Relaxed structures: P-4m2 InGaP2(112) [zincblende (110)] on I-42d CuAlS2(101)

2 cells of InGaP2(112) on 3 of CuAlS2(101), with [20-1] along [1-3-1]; the film is strained by +3.8% and −1.3% in the plane and −1.2% along its normal. The learned potential PET-MAD placed the film on the substrate, for up to three pairs of terminations. DFT then relaxed up to 6 Å on each side of the interface, with the rest of the substrate held and the rest of the film rigid, and the same atoms of each slab alone.

The interface (24 Al, 24 Cu, 22 Ga, 22 In, 44 P and 48 S atoms), relaxed in r2SCAN+rVV10:
184
Lattice="7.9158 5.8518 0 -7.9158 5.8518 0 0 0 53.76" pbc="T T F"
S 1.328 1.626 7.098
S -1.311 7.478 7.098
S 3.966 7.478 7.098
S -3.97 5.178 8.03
S 1.307 5.178 8.03
S 6.584 5.178 8.03
Al -3.052 3.203 8.256
Al 2.225 3.203 8.256
Al -0.414 9.055 8.256
Al 0.011 0.973 8.736
Al -2.628 6.825 8.736
Al 2.65 6.825 8.736
S -1.227 2.791 9.44
S -3.866 8.643 9.44
S 1.412 8.643 9.44
Cu -5.121 4.574 9.899
Cu 0.156 4.574 9.899
Cu 5.434 4.574 9.899
S -6.626 6.269 10.553
S -1.349 6.269 10.553
S 3.929 6.269 10.553
Cu -2.68 2.208 11.102
Cu 2.597 2.208 11.102
Cu -0.042 8.059 11.102
S -3.945 4.004 11.779
S 1.332 4.004 11.779
S -1.307 9.855 11.779
Al -2.639 5.755 12.327
Al 2.639 5.755 12.327
Al 0 11.607 12.327
S -1.285 1.663 12.916
S -3.923 7.515 12.916
S 1.354 7.515 12.916
Al 0 3.424 13.505
Al -2.639 9.276 13.505
Al 2.639 9.276 13.505
S -6.597 5.169 14.062
S -1.319 5.169 14.062
S 3.958 5.169 14.062
Cu -5.277 6.945 14.682
Cu 0 6.945 14.682
Cu 5.277 6.945 14.682
S 1.285 2.853 15.271
S -1.354 8.705 15.271
S 3.923 8.705 15.271
Cu -2.639 4.614 15.86
Cu 2.639 4.614 15.86
Cu 0 10.466 15.86
S -3.958 6.39 16.48
S 1.319 6.39 16.48
S 6.597 6.39 16.48
Al 0 2.283 17.037
Al -2.639 8.134 17.037
Al 2.639 8.134 17.037
S -1.285 4.043 17.626
S 3.993 4.043 17.626
S 1.354 9.895 17.626
Al -5.277 5.803 18.215
Al 0 5.803 18.215
Al 5.277 5.803 18.215
S 1.319 1.696 18.773
S -1.319 7.548 18.773
S 3.958 7.548 18.773
Cu -2.639 3.472 19.392
Cu 2.639 3.472 19.392
Cu 0 9.324 19.392
S 1.298 5.231 19.977
S -3.954 5.253 19.954
S 6.575 5.252 19.965
Cu 0.059 1.125 20.63
Cu -2.63 7.022 20.594
Cu 2.702 6.951 20.613
S 1.379 8.763 21.115
S -1.325 2.872 21.158
S 3.928 2.921 21.212
Al -5.206 4.63 21.713
Al 0.002 4.619 21.72
Al 5.249 4.672 21.694
S -6.419 6.438 22.349
S -1.254 6.404 22.323
S 3.958 6.369 22.451
Al 0.042 8.19 22.835
Al -2.59 2.269 22.946
Al 2.707 2.365 23.054
S -1.212 10.008 23.313
S -3.862 4.08 23.427
S 1.213 4.033 23.529
Cu -0.25 0.319 23.671
Cu -2.427 5.75 24.202
Cu 2.598 5.777 24.235
S 1.264 7.721 24.618
S -3.716 7.719 24.68
S -1.444 1.799 24.811
Cu -0.726 3.95 24.873
Cu 2.406 9.577 24.936
Cu -2.503 9.515 25.097
P -5.617 5.229 26.508
P -1.722 5.209 26.471
P 2.442 5.263 26.492
Ga -3.714 6.547 26.75
In 0.104 0.542 26.761
P 6.052 4.864 26.808
In 0.331 6.634 26.765
Ga 4.322 6.356 27.147
In 2.291 3.685 28.477
Ga -1.657 3.793 28.47
P 4.344 8.231 28.508
P 0.177 2.269 28.604
P -3.591 8.055 28.567
In 2.208 9.628 28.567
P 0.205 8.12 28.774
Ga -1.709 9.487 28.755
P -1.618 5.172 30.454
P 6.273 5.22 30.536
Ga 0.261 0.821 30.568
P 2.167 5.134 30.61
In -3.708 6.6 30.612
Ga 0.289 6.611 30.607
In 4.194 6.67 30.568
P -5.783 5.178 30.677
P 0.326 2.262 32.476
P 0.326 8.114 32.476
In -1.743 3.72 32.555
Ga 2.219 3.723 32.56
P -3.806 8.106 32.641
P 4.11 8.106 32.641
In -1.743 9.572 32.555
Ga 2.219 9.575 32.56
In 0.21 0.794 34.537
P -5.637 5.188 34.458
P 2.279 5.188 34.458
Ga -3.744 6.649 34.541
In 0.21 6.646 34.537
Ga 4.172 6.649 34.541
P -1.853 5.18 34.623
P 6.063 5.18 34.623
P -3.684 8.114 36.439
P 4.232 8.114 36.439
Ga -1.791 3.723 36.523
In 2.163 3.72 36.519
Ga -1.791 9.575 36.523
In 2.163 9.572 36.519
P 0.1 2.254 36.604
P 0.1 8.106 36.604
P -1.731 5.188 38.421
P 6.185 5.188 38.421
Ga 0.162 0.797 38.505
In -3.8 6.646 38.5
Ga 0.162 6.649 38.505
In 4.116 6.646 38.5
P -5.863 5.18 38.586
P 2.053 5.18 38.586
P 0.222 2.262 40.403
P 0.222 8.114 40.403
In -1.847 3.72 40.482
Ga 2.116 3.723 40.486
In -1.847 9.572 40.482
Ga 2.116 9.575 40.486
P -3.91 8.106 40.568
P 4.006 8.106 40.568
In 0.139 0.78 42.435
P -5.731 5.136 42.416
P 2.184 5.136 42.416
Ga -3.85 6.624 42.436
In 0.139 6.632 42.435
Ga 4.065 6.624 42.436
P -1.938 5.175 42.554
P 5.978 5.175 42.554
P -3.766 8.114 44.34
P 4.149 8.114 44.34
P 0.013 2.251 44.524
Ga -1.876 3.707 44.477
P 0.013 8.103 44.524
Ga -1.876 9.559 44.477
In 2.081 3.714 44.566
In 2.081 9.566 44.566
Ga 0.047 0.387 45.953
Ga 0.047 6.239 45.953
In -3.825 6.266 46.012
In 4.091 6.266 46.012
P -1.779 4.931 46.532
P 6.136 4.931 46.532
P -5.956 5.164 46.688
P 1.96 5.164 46.688

The strained slab of P-4m2 InGaP2(112) [zincblende (110)] alone (22 Ga, 22 In and 44 P atoms), relaxed in r2SCAN+rVV10:
88
Lattice="7.9158 5.8518 0 -7.9158 5.8518 0 0 0 33.6" pbc="T T F"
P -5.527 5.167 6.628
P 2.389 5.167 6.628
P -1.802 4.923 6.793
P 6.113 4.923 6.793
In 0.248 0.404 7.301
In 0.248 6.256 7.301
Ga -3.623 6.236 7.388
Ga 4.293 6.236 7.388
In 2.264 3.724 8.744
In 2.264 9.576 8.744
Ga -1.687 3.715 8.839
P -3.581 8.11 8.797
P 4.335 8.11 8.797
Ga -1.687 9.567 8.839
P 0.198 2.264 8.976
P 0.199 8.116 8.977
P -1.63 5.172 10.768
P 6.286 5.173 10.768
Ga 0.278 0.776 10.882
P -5.762 5.131 10.905
P 2.154 5.131 10.905
In -3.713 6.623 10.876
Ga 0.278 6.627 10.882
In 4.203 6.623 10.876
P 0.33 2.253 12.756
In -1.739 3.711 12.835
Ga 2.223 3.715 12.839
P 0.33 8.105 12.756
In -1.739 9.563 12.835
Ga 2.223 9.567 12.839
P -3.802 8.098 12.921
P 4.114 8.098 12.921
P -5.633 5.179 14.737
P 2.283 5.179 14.737
In 0.214 0.785 14.816
Ga -3.74 6.641 14.821
In 0.214 6.637 14.816
Ga 4.176 6.641 14.821
P -1.849 5.172 14.902
P 6.067 5.172 14.902
P -3.68 8.105 16.719
P 4.236 8.105 16.719
Ga -1.787 3.715 16.802
In 2.167 3.711 16.798
Ga -1.787 9.567 16.802
In 2.167 9.563 16.798
P 0.104 2.246 16.884
P 0.104 8.098 16.884
P -1.727 5.179 18.701
P 6.189 5.179 18.701
Ga 0.167 0.789 18.784
In -3.796 6.637 18.78
Ga 0.167 6.641 18.784
In 4.12 6.637 18.78
P -5.859 5.172 18.865
P 2.057 5.172 18.865
P 0.226 2.253 20.682
P 0.226 8.105 20.682
In -1.843 3.711 20.761
Ga 2.12 3.715 20.766
P -3.905 8.098 20.847
P 4.01 8.098 20.847
In -1.843 9.563 20.761
Ga 2.12 9.567 20.766
In 0.143 0.772 22.715
P -5.727 5.128 22.696
P 2.189 5.128 22.696
Ga -3.846 6.616 22.716
In 0.143 6.624 22.715
Ga 4.069 6.616 22.716
P -1.934 5.167 22.834
P 5.982 5.167 22.834
P -3.762 8.106 24.62
P 4.154 8.106 24.62
P 0.017 2.243 24.803
Ga -1.872 3.699 24.756
In 2.085 3.706 24.846
P 0.017 8.095 24.803
Ga -1.872 9.551 24.756
In 2.085 9.558 24.846
Ga 0.051 0.379 26.233
Ga 0.051 6.231 26.233
In -3.821 6.257 26.292
In 4.095 6.257 26.292
P -1.775 4.923 26.811
P 6.141 4.923 26.811
P -5.952 5.156 26.968
P 1.964 5.156 26.968

The interface (24 Al, 24 Cu, 22 Ga, 22 In, 44 P and 48 S atoms), relaxed in r2SCAN+rVV10:
184
Lattice="7.9158 5.8518 0 -7.9158 5.8518 0 0 0 53.76" pbc="T T F"
S -1.652 3.98 7.106
S 3.625 3.98 7.106
S 0.986 9.832 7.106
Cu -0.097 2.683 7.715
Cu -2.736 8.535 7.715
Cu 2.542 8.535 7.715
Cu -5.603 5.254 8.344
Cu -0.326 5.254 8.344
Cu 4.951 5.254 8.344
S 1.429 1.525 8.645
S -1.209 7.377 8.645
S 4.068 7.377 8.645
Al -2.554 3.387 9.049
Al 2.724 3.387 9.049
Al 0.085 9.239 9.049
S -3.888 5.112 9.762
S 1.389 5.112 9.762
S 6.666 5.112 9.762
Al -0.009 1.062 10.344
Al -2.648 6.914 10.344
Al 2.629 6.914 10.344
S -1.331 2.801 10.901
S -3.969 8.653 10.901
S 1.308 8.653 10.901
Cu -5.279 4.571 11.505
Cu -0.001 4.571 11.505
Cu 5.276 4.571 11.505
S -6.631 6.326 12.1
S -1.354 6.326 12.1
S 3.923 6.326 12.1
Cu -2.639 2.234 12.689
Cu 2.639 2.234 12.689
Cu 0 8.086 12.689
S -3.958 4.01 13.309
S 1.319 4.01 13.309
S -1.319 9.862 13.309
Al -2.639 5.755 13.867
Al 2.639 5.755 13.867
Al 0 11.607 13.867
S -1.285 1.663 14.455
S -3.923 7.515 14.455
S 1.354 7.515 14.455
Al 0 3.424 15.044
Al -2.639 9.276 15.044
Al 2.639 9.276 15.044
S -6.597 5.169 15.602
S -1.319 5.169 15.602
S 3.958 5.169 15.602
Cu -5.277 6.945 16.222
Cu 0 6.945 16.222
Cu 5.277 6.945 16.222
S 1.285 2.853 16.81
S -1.354 8.705 16.81
S 3.923 8.705 16.81
Cu -2.639 4.614 17.399
Cu 2.639 4.614 17.399
Cu 0 10.466 17.399
S -3.958 6.39 18.019
S 1.319 6.39 18.019
S 6.597 6.39 18.019
Al 0 2.283 18.577
Al -2.639 8.134 18.577
Al 2.639 8.134 18.577
S -1.285 4.043 19.166
S 3.993 4.043 19.166
S 1.354 9.895 19.166
Al -5.284 5.798 19.745
Al -0.005 5.818 19.744
Al 5.284 5.804 19.758
S 1.323 1.685 20.333
S 3.956 7.55 20.334
S -1.305 7.583 20.293
Cu -2.625 3.465 20.938
Cu 2.631 3.473 20.919
Cu 0.135 9.257 21.031
S -4.045 5.182 21.517
S 6.625 5.184 21.469
S 1.353 5.297 21.465
Cu -2.82 7.057 21.921
Cu 0.068 1.053 22.169
Cu 2.643 7.072 22.192
S -1.166 2.937 22.627
S 3.893 2.97 22.776
S 1.276 8.736 22.979
Al 5.318 4.702 23.231
Al -0.01 4.809 23.177
Al -5.232 4.621 23.359
S -1.435 6.44 23.601
S 4.172 6.513 23.844
S -6.526 6.4 24.003
Al -2.334 2.354 24.434
Al 2.549 2.526 24.539
Al -0.348 8.142 24.567
S -3.738 4.092 24.984
S 1.226 4.312 24.987
S -1.419 10.05 25.033
P -1.106 1.631 26.401
Ga -6.966 6.263 26.515
In -2.955 5.926 26.593
P 2.709 7.479 26.596
P -0.718 7.092 26.682
P -4.932 7.536 26.687
In 4.759 6.035 26.777
Ga 1.194 5.795 26.992
P 1.027 10.406 28.286
In -0.956 8.833 28.506
Ga 2.88 8.823 28.503
In -1.123 2.994 28.554
Ga 3.018 2.953 28.693
P 1.063 4.255 28.696
P 4.866 4.414 28.696
P -3.152 4.468 28.67
In -7.006 5.878 30.49
P -4.902 7.306 30.516
P 2.988 7.393 30.462
P -1.142 1.516 30.624
Ga -2.995 5.897 30.573
In 0.934 5.929 30.597
Ga 4.887 5.918 30.575
P -1.12 7.402 30.626
Ga -1.066 2.973 32.541
In 2.888 2.977 32.536
P -2.959 4.435 32.458
P 4.957 4.435 32.458
Ga -1.066 8.825 32.541
In 2.888 8.829 32.536
P 0.825 4.442 32.622
P 0.825 10.294 32.622
P -1.006 1.509 34.439
P -1.006 7.361 34.439
Ga -7.028 5.899 34.523
In -3.075 5.903 34.518
Ga 0.887 5.899 34.523
In 4.841 5.903 34.518
P -5.138 7.368 34.604
P 2.778 7.368 34.604
P 0.947 4.435 36.421
P 0.947 10.287 36.421
In -1.122 2.977 36.5
Ga 2.841 2.973 36.504
In -1.122 8.829 36.5
Ga 2.84 8.825 36.504
P -3.184 4.442 36.585
P 4.731 4.442 36.585
P -5.016 7.361 38.402
P 2.9 7.361 38.402
In -7.084 5.903 38.481
Ga -3.122 5.899 38.486
In 0.831 5.903 38.481
Ga 4.794 5.899 38.486
P -1.231 1.516 38.567
P -1.231 7.368 38.567
P -3.062 4.435 40.384
P 4.853 4.435 40.384
Ga -1.169 2.973 40.467
In 2.785 2.977 40.463
P 0.722 4.442 40.549
Ga -1.169 8.825 40.467
In 2.785 8.829 40.463
P 0.722 10.294 40.549
P -1.1 1.56 42.397
Ga -7.135 5.924 42.418
In -3.146 5.916 42.416
Ga 0.781 5.924 42.418
In 4.77 5.916 42.416
P -1.1 7.412 42.397
P -5.222 7.373 42.536
P 2.694 7.373 42.536
P 0.865 4.434 44.321
P 0.865 10.286 44.321
In -1.204 2.982 44.547
Ga 2.755 2.989 44.458
P -3.272 4.445 44.505
P 4.644 4.445 44.505
In -1.204 8.834 44.547
Ga 2.755 8.841 44.458
Ga -3.237 6.309 45.934
Ga 4.678 6.309 45.934
In -7.109 6.282 45.993
In 0.807 6.282 45.993
P -5.064 7.617 46.513
P 2.852 7.617 46.513
P -1.325 1.532 46.669
P -1.325 7.384 46.669
